Relaxed structures: Fm-3m KCl(110) on Fm-3m K2Se(110)

3 cells of KCl(110) on 2 of K2Se(110), with [1-1-2] along [001]; the film is strained by −0.1% and −0.1% in the plane and +0.1% along its normal. The learned potential PET-MAD placed the film on the substrate, for up to three pairs of terminations. DFT then relaxed up to 6 Å on each side of the interface, with the rest of the substrate held and the rest of the film rigid, and the same atoms of each slab alone.

The interface (27 Cl, 55 K and 14 Se atoms), relaxed in r2SCAN+rVV10:
96
Lattice="0 7.6361 0 -10.7991 0 0 0 0 50.4" pbc="T T F"
K -8.104 1.771 7.075
K -2.705 1.771 7.075
K -8.104 5.866 7.072
K -2.704 5.866 7.072
Se -5.407 7.634 7.213
Se -0.007 7.634 7.213
Se -8.107 3.818 9.67
Se -2.707 3.818 9.67
K -5.404 1.921 9.785
K -0.004 1.921 9.785
K -5.403 5.715 9.789
K -0.004 5.715 9.789
Se -5.4 0 12.437
Se 0 0 12.437
K -8.099 1.909 12.437
K -2.7 1.909 12.437
K -8.099 5.727 12.437
K -2.7 5.727 12.437
K -5.4 1.909 15.136
K 0 1.909 15.136
Se -8.099 3.818 15.136
Se -2.7 3.818 15.136
K -5.4 5.727 15.136
K 0 5.727 15.136
Se -5.4 0 17.836
Se 0 0 17.836
K -8.099 1.909 17.836
K -2.7 1.909 17.836
K -8.099 5.727 17.836
K -2.7 5.727 17.836
Se -8.117 3.833 20.429
K -5.449 1.822 20.498
K -0.005 2.022 20.474
K -5.361 5.609 20.549
K -0.019 5.843 20.509
Se -2.687 3.792 20.755
K -7.901 1.951 23.004
K -3.078 1.391 23.132
K -8.386 5.524 23.149
Se -10.643 0.351 23.156
Se -5.738 7.28 23.168
K -1.87 5.657 23.735
K -0.8 2.216 25.737
Cl -6.731 2.855 25.686
Cl -10.19 4.915 25.684
K -4.981 5.383 25.685
K -8.347 0.045 25.794
Cl -2.86 7.624 25.93
Cl -2.914 3.828 27.626
K -4.824 1.384 27.772
K -1.084 6.31 27.945
K -8.382 3.869 27.978
Cl -6.612 6.442 28.001
Cl -10.055 1.223 28.065
Cl -2.966 0.03 30.095
Cl -6.518 2.59 30.129
K -1.19 2.556 30.084
K -4.706 5.112 30.061
K -8.319 0.021 30.22
Cl -10.162 5.09 30.181
Cl -10.142 1.294 32.331
K -4.743 1.294 32.331
K -8.342 3.839 32.331
Cl -2.943 3.839 32.331
Cl -6.542 6.384 32.331
K -1.143 6.384 32.331
K -8.342 0.021 34.54
Cl -2.943 0.021 34.54
Cl -6.542 2.566 34.54
K -1.143 2.566 34.54
Cl -10.142 5.112 34.54
K -4.743 5.112 34.54
Cl -10.142 1.294 36.749
K -4.743 1.294 36.749
K -8.342 3.839 36.749
Cl -2.943 3.839 36.749
Cl -6.542 6.384 36.749
K -1.143 6.384 36.749
K -8.342 0.021 38.959
Cl -2.943 0.021 38.959
Cl -6.542 2.566 38.959
K -1.143 2.566 38.959
Cl -10.142 5.112 38.959
K -4.743 5.112 38.959
Cl -10.142 1.3 41.194
K -4.737 1.298 41.201
K -8.337 3.843 41.201
Cl -2.942 3.845 41.194
Cl -6.542 6.39 41.194
K -1.138 6.388 41.201
K -8.347 0.023 43.282
Cl -2.941 0.018 43.333
Cl -6.54 2.564 43.333
K -1.147 2.569 43.282
Cl -10.14 5.109 43.333
K -4.747 5.114 43.282

The strained slab of Fm-3m KCl(110) alone (27 Cl and 27 K atoms), relaxed in r2SCAN+rVV10:
54
Lattice="0 7.6361 0 -10.7991 0 0 0 0 30.72" pbc="T T F"
K -8.344 0.046 6.643
Cl -2.933 0.036 6.567
Cl -6.537 2.582 6.565
K -1.136 2.598 6.638
Cl -10.132 5.135 6.568
K -4.742 5.139 6.629
Cl -10.142 1.317 8.739
K -4.74 1.31 8.695
K -8.34 3.855 8.698
Cl -2.947 3.862 8.731
Cl -6.541 6.403 8.738
K -1.14 6.399 8.703
Cl -2.947 0.032 10.948
Cl -6.542 2.573 10.95
Cl -10.142 5.118 10.948
K -8.342 0.026 10.967
K -1.145 2.576 10.968
K -4.747 5.113 10.96
Cl -10.146 1.295 13.152
K -4.746 1.295 13.152
K -8.346 3.84 13.152
Cl -2.946 3.84 13.152
Cl -6.546 6.386 13.152
K -1.146 6.386 13.152
K -8.346 0.022 15.362
Cl -2.946 0.022 15.362
Cl -6.546 2.568 15.362
K -1.146 2.568 15.362
Cl -10.146 5.113 15.362
K -4.746 5.113 15.362
Cl -10.146 1.295 17.571
K -4.746 1.295 17.571
K -8.346 3.84 17.571
Cl -2.946 3.84 17.571
Cl -6.546 6.386 17.571
K -1.146 6.386 17.571
K -8.346 0.022 19.78
Cl -2.946 0.022 19.78
Cl -6.546 2.568 19.78
K -1.146 2.568 19.78
Cl -10.146 5.113 19.78
K -4.746 5.113 19.78
Cl -10.145 1.301 22.016
K -4.741 1.299 22.023
K -8.341 3.844 22.023
Cl -2.946 3.846 22.016
Cl -6.545 6.392 22.016
K -1.141 6.389 22.023
K -8.35 0.024 24.104
K -1.151 2.57 24.104
K -4.75 5.115 24.104
Cl -2.944 0.019 24.155
Cl -6.544 2.565 24.155
Cl -10.143 5.11 24.155
